Relaxed point defects in Ba3Ti2O7 (Fmm2)

Each is one defect in a periodic cell, named by the atoms that it adds and removes. Nearby atoms may have rearranged, and its site needn't be the most stable one. Unless it was free, the lattice is the bulk crystal's, which may come from another functional.

Ti in place of one O atom (Ba27O62Ti19, charge +3, atomic moments summing to 0.7 μB), loosely relaxed in r2SCAN:
108
Lattice="-8.545 0 8.5707 -8.545 0 -8.5707 -8.545 -10.6186 0" pbc="T T T"
O -15.534 -8.625 -7.086
O -9.964 -1.981 -7.082
Ti -8.57 -2.054 -5.789
Ti -16.759 -8.868 -5.721
Ba -14.138 -6.692 -5.708
O -11.405 -6.665 -5.65
O -14.237 -3.954 -5.666
Ba -11.385 -3.904 -5.708
Ba -11.412 -0.002 -5.674
O -8.536 -0.068 -5.588
O -18.564 -8.243 -4.625
O -15.651 -8.536 -4.25
O -12.819 -8.604 -4.221
O -12.782 -2.004 -4.212
O -9.985 -2.018 -4.218
O -7.08 -2.001 -4.205
O -19.871 -10.511 -2.877
Ba -11.362 -6.713 -2.899
Ba -14.227 -3.918 -2.855
Ba -8.531 -3.892 -2.872
Ti -11.378 -2.065 -2.914
Ti -5.688 -2.027 -2.906
Ba -14.245 -0.021 -2.868
O -14.212 -10.565 -2.794
Ti -20.081 -8.591 -2.792
Ti -14.195 -8.575 -2.825
Ba -17.109 -6.7 -2.824
O -8.551 -6.677 -2.821
O -14.225 -6.649 -2.815
O -17.08 -3.951 -2.817
O -11.38 -3.958 -2.796
Ba -8.528 -0.02 -2.805
O -21.323 -8.626 -1.381
O -18.457 -8.59 -1.438
O -15.646 -8.597 -1.4
O -10.036 -8.544 -1.363
O -15.598 -2.028 -1.382
O -12.796 -1.988 -1.376
O -9.938 -2.003 -1.379
O -7.117 -1.997 -1.379
O -12.774 -8.48 -1.311
O -4.237 -2.002 -1.346
Ba -8.4 -6.681 -0.164
Ti -11.362 -8.718 -0.053
Ti -14.188 -2.032 -0.089
Ti -8.537 -2.015 -0.077
Ba -17.029 -0.077 -0.076
O -22.744 -10.615 0.049
O -17.076 -10.613 0.027
O -11.436 -10.555 0.031
Ti -22.771 -8.648 -0.009
Ti -17.1 -8.599 -0.048
Ba -19.922 -6.695 0.021
O -17.051 -6.663 0.015
O -5.648 -6.682 0.042
Ba -17.062 -3.905 -0.013
Ba -11.342 -3.932 0.05
O -8.509 -3.942 0.024
Ba -5.689 -3.899 -0.001
Ti -2.838 -2.065 -0.039
Ba -11.353 -0.007 -0.006
Ba -5.712 -0.011 -0.005
Ba -14.259 -6.709 0.055
O -14.195 -3.95 0.06
O -19.928 -3.946 0.065
O -11.056 -6.643 0.68
O -9.762 -8.903 1.322
O -18.508 -8.601 1.447
O -21.302 -8.624 1.479
O -15.636 -8.637 1.456
O -15.702 -1.992 1.489
O -12.775 -1.992 1.48
O -9.964 -2.002 1.476
O -7.081 -2.001 1.494
O -4.28 -1.994 1.5
O -12.803 -8.535 1.599
Ti -10.151 -7.403 2.264
Ba -17.091 -10.616 2.823
Ti -14.281 -8.677 2.798
Ti -19.929 -8.615 2.802
Ba -8.56 -3.886 2.825
Ba -14.349 -3.774 2.836
Ti -5.689 -2.052 2.79
Ti -11.382 -1.991 2.792
O -19.911 -10.602 2.905
O -14.238 -10.589 2.915
Ba -17.118 -6.708 2.851
O -14.491 -6.623 2.927
O -17.107 -3.952 2.9
O -11.372 -3.873 2.923
Ba -14.129 -0.058 2.88
Ba -12.176 -6.235 3.373
O -18.5 -8.626 4.33
O -9.918 -1.987 4.343
O -7.132 -2.003 4.334
O -15.717 -8.65 4.352
O -12.879 -8.552 4.418
O -12.82 -1.983 4.357
Ti -17.1 -8.653 5.605
Ti -8.521 -2.033 5.624
O -14.203 -3.959 5.748
Ba -11.383 -0.009 5.697
O -17.099 -10.612 5.78
Ba -14.377 -6.728 5.828
O -11.41 -6.626 5.832
Ba -11.359 -3.836 5.768
O -15.605 -8.642 7.22
O -9.99 -2.003 7.227

Ti in place of one O atom (Ba27O62Ti19, charge +5, atomic moments summing to 0.9 μB), relaxed in r2SCAN:
108
Lattice="-8.545 0 8.5707 -8.545 0 -8.5707 -8.545 -10.6186 0" pbc="T T T"
O -15.666 -8.623 -7.145
O -8.991 -0.317 -6.096
Ti -17.087 -8.425 -5.944
Ba -14.191 -6.71 -5.713
O -11.421 -6.669 -5.685
Ba -11.445 -3.915 -5.688
O -14.211 -3.986 -5.637
Ti -8.311 -2.117 -5.616
O -18.734 -8.629 -4.514
Ti -18.089 -10.409 -4.391
O -16.283 -9.193 -4.414
O -12.869 -8.656 -4.293
O -7.075 -2.025 -4.265
O -9.839 -1.831 -4.271
O -12.748 -1.979 -4.235
O -19.629 -10.568 -3.021
O -14.33 -6.784 -2.964
Ti -20.081 -8.577 -2.902
Ba -17.077 -6.85 -2.86
Ba -11.389 -6.697 -2.903
O -11.299 -3.902 -2.884
Ti -5.596 -2.115 -2.891
Ti -11.441 -2.029 -2.87
O -8.562 -6.66 -2.828
O -17.063 -3.982 -2.807
Ba -14.254 -3.946 -2.847
Ba -8.541 -3.911 -2.784
O -5.637 -0.039 -2.806
Ti -14.105 -8.67 -2.695
Ba -8.183 -0.151 -2.221
O -4.242 -2.112 -1.463
O -12.747 -1.941 -1.453
O -21.323 -8.676 -1.444
O -18.428 -8.644 -1.369
O -15.575 -8.63 -1.386
O -12.789 -8.624 -1.43
O -10.012 -8.613 -1.42
O -15.605 -2.01 -1.387
O -7.034 -2.143 -1.294
O -9.891 -2.041 -1.308
Ti -2.97 -2.022 -0.183
Ti -22.8 -8.616 -0.077
Ba -8.514 -6.686 -0.117
Ba -17.042 -3.969 -0.065
Ti -14.265 -1.995 -0.061
Ti -11.321 -8.517 -0.04
Ba -19.937 -6.702 -0.003
O -17.069 -6.659 0.025
Ba -14.274 -6.706 0.002
O -11.421 -6.656 -0.043
O -5.647 -6.708 0.001
O -14.178 -3.924 -0.002
Ba -11.412 -3.913 -0.004
O -2.813 -0.113 0.032
O -14.216 -0.015 0.032
Ba -11.365 -0.009 0.012
Ti -17.183 -8.564 0.07
O -8.542 -4.032 0.095
Ba -5.691 -3.971 0.054
Ti -8.58 -2.154 0.107
Ba -5.71 -0.023 0.099
O -19.758 -3.877 0.176
O -8.493 -0.011 0.214
O -9.991 -8.541 1.343
O -12.891 -8.577 1.422
O -4.261 -2.059 1.42
O -15.692 -2.029 1.446
O -21.329 -8.629 1.456
O -18.524 -8.577 1.459
O -15.681 -8.561 1.493
O -9.957 -2.067 1.505
O -7.109 -2.106 1.522
O -12.78 -2.01 1.477
Ba -11.807 -10.6 2.627
Ti -20.014 -8.607 2.824
Ti -14.357 -8.543 2.809
Ba -11.484 -6.699 2.821
Ba -14.149 -3.957 2.808
O -17.253 -3.895 2.771
Ti -11.421 -2.022 2.797
Ba -22.757 -10.602 2.854
Ba -17.154 -6.67 2.87
O -14.269 -6.642 2.894
O -8.468 -6.638 2.883
O -11.403 -3.967 2.905
Ba -8.576 -3.964 2.931
Ti -5.799 -2.078 2.866
O -11.382 -0.024 2.879
Ba -8.576 -0.013 2.88
O -5.8 -0.027 2.877
O -18.52 -8.606 4.324
O -15.718 -8.586 4.302
O -7.106 -2.055 4.338
O -12.817 -2.036 4.327
O -12.886 -8.624 4.351
O -9.938 -2.035 4.373
Ti -17.129 -8.609 5.607
O -17.077 -10.613 5.727
Ba -14.293 -6.707 5.702
O -11.349 -6.707 5.705
O -14.227 -3.989 5.685
Ba -11.324 -3.988 5.666
Ti -8.577 -2.053 5.677
Ba -11.352 -0.011 5.67
Ba -5.754 -0.011 5.679
O -15.616 -8.623 7.178
O -9.937 -2.028 7.227
Ba -17.074 -10.604 8.452

Ti in place of one Ba atom (Ba26O63Ti19, charge +2), loosely relaxed in r2SCAN:
108
Lattice="-8.545 0 8.5707 -8.545 0 -8.5707 -8.545 -10.6186 0" pbc="T T T"
O -15.816 -8.558 -7.248
O -9.938 -2.036 -7.067
Ti -17.129 -8.55 -5.844
Ti -8.54 -2.024 -5.764
Ba -14.317 -6.677 -5.714
O -14.247 -3.947 -5.666
Ba -11.391 -3.903 -5.712
Ba -11.386 -0.019 -5.722
O -8.531 -0.002 -5.683
Ba -5.714 -0.022 -5.677
O -11.422 -6.647 -5.647
O -15.603 -8.605 -4.255
O -18.54 -8.622 -4.216
O -12.827 -8.594 -4.234
O -12.791 -2.002 -4.211
O -9.988 -1.988 -4.21
O -7.094 -1.998 -4.215
Ti -19.905 -8.607 -2.951
Ti -14.23 -8.595 -2.953
Ba -17.078 -10.604 -2.883
Ba -14.213 -3.911 -2.879
Ti -11.374 -2.021 -2.915
Ti -5.7 -2.016 -2.914
Ba -14.206 -0.036 -2.874
O -19.968 -10.589 -2.77
O -14.227 -10.601 -2.804
Ba -17.083 -6.729 -2.846
O -14.211 -6.654 -2.814
Ba -11.395 -6.677 -2.779
O -17.083 -3.994 -2.818
O -11.381 -3.946 -2.794
Ba -8.528 -3.883 -2.804
Ba -2.89 -0.028 -2.843
O -8.383 -6.525 -2.191
O -18.495 -8.605 -1.351
O -15.673 -8.595 -1.366
O -12.689 -8.615 -1.376
O -15.639 -2.013 -1.356
O -9.944 -1.97 -1.373
O -7.128 -1.98 -1.372
O -4.252 -2.007 -1.364
O -21.465 -8.512 -1.302
O -12.843 -2.013 -1.34
O -9.754 -8.479 -1.189
Ti -8.026 -7.277 -0.578
Ti -17.066 -8.619 -0.078
O -6.392 -6.564 -0.095
Ti -14.228 -2.129 -0.058
Ti -8.536 -2.013 -0.069
Ti -2.858 -2.022 -0.069
Ba -14.212 -10.606 -0.018
Ti -11.35 -8.536 -0.009
Ba -19.866 -6.707 0.003
Ba -14.239 -6.725 -0.009
O -14.236 -3.989 0.045
Ba -17.113 -3.922 0.025
Ba -11.317 -3.944 -0.001
Ba -5.757 -3.901 -0.015
Ba -17.124 -0.096 0.041
Ba -11.347 -0.015 0
O -2.803 -0.014 0.041
O -22.776 -10.576 0.067
O -17.085 -10.572 0.067
Ti -22.697 -8.774 0.057
O -17.109 -6.653 0.091
O -11.457 -6.66 0.081
O -19.963 -3.969 0.056
O -8.553 -3.878 0.058
O -18.578 -8.597 1.536
O -15.644 -8.609 1.509
O -12.831 -8.622 1.49
O -10.013 -8.611 1.539
O -21.453 -8.501 1.462
O -15.671 -2.028 1.493
O -12.805 -1.999 1.488
O -10.002 -1.971 1.5
O -7.091 -1.979 1.494
O -4.298 -1.993 1.494
Ti -14.204 -8.608 2.774
Ba -17.072 -6.709 2.813
Ba -11.375 -6.678 2.843
Ba -8.543 -3.946 2.773
Ti -11.405 -2.025 2.791
Ti -5.692 -2.018 2.783
Ba -8.541 -0.025 2.816
O -19.962 -10.557 2.921
O -14.258 -10.595 2.947
Ti -19.929 -8.571 2.853
O -14.243 -6.666 2.92
O -17.08 -3.967 2.946
Ba -14.241 -3.909 2.875
O -11.394 -3.934 2.907
O -8.559 -6.682 2.978
O -12.836 -1.988 4.349
O -12.798 -8.612 4.354
O -18.515 -8.51 4.421
O -15.744 -8.532 4.42
O -9.941 -2.013 4.352
O -7.155 -2.01 4.365
Ti -17.117 -8.793 5.634
Ti -8.552 -2.133 5.635
Ba -14.165 -6.685 5.668
Ba -11.41 -3.906 5.718
O -17.127 -10.587 5.754
O -11.389 -6.661 5.78
O -14.226 -3.948 5.757
O -15.698 -8.682 7.199
O -9.983 -2.038 7.192
